Relaxed structures from a DFT study of gaseous TeO2Br2; name: dibromodioxotellurium

They can include metastable forms and fragments. An ion may have rearranged or come apart. Learned potentials proposed many of the starting structures.

The neutral form of TeO2Br2 (2 Br, 2 O and 1 Te atoms, singlet), relaxed in ωB97X-D3(BJ):
5
pbc="F F F"
Te 0.257 0.1 -0.082
O 1.419 -1.022 -0.79
O 0.61 1.814 0.145
Br -0.464 -0.811 2.053
Br -1.823 -0.081 -1.326

The cation of TeO2Br2 (2 Br, 2 O and 1 Te atoms, charge +1, doublet), relaxed in ωB97X-D3(BJ):
5
pbc="F F F"
Te 0.183 -0.109 -0.073
O 1.526 -0.986 -0.773
O 0.547 1.766 0.053
Br -0.434 -0.762 2.124
Br -1.821 0.091 -1.331

The anion of TeO2Br2 (2 Br, 2 O and 1 Te atoms, charge -1, doublet), relaxed in ωB97X-D3(BJ):
5
pbc="F F F"
Te 0.056 0.022 -0.019
O 1.337 -0.979 -0.761
O 0.556 1.731 0.143
Br -0.074 -0.854 2.509
Br -1.876 0.08 -1.872
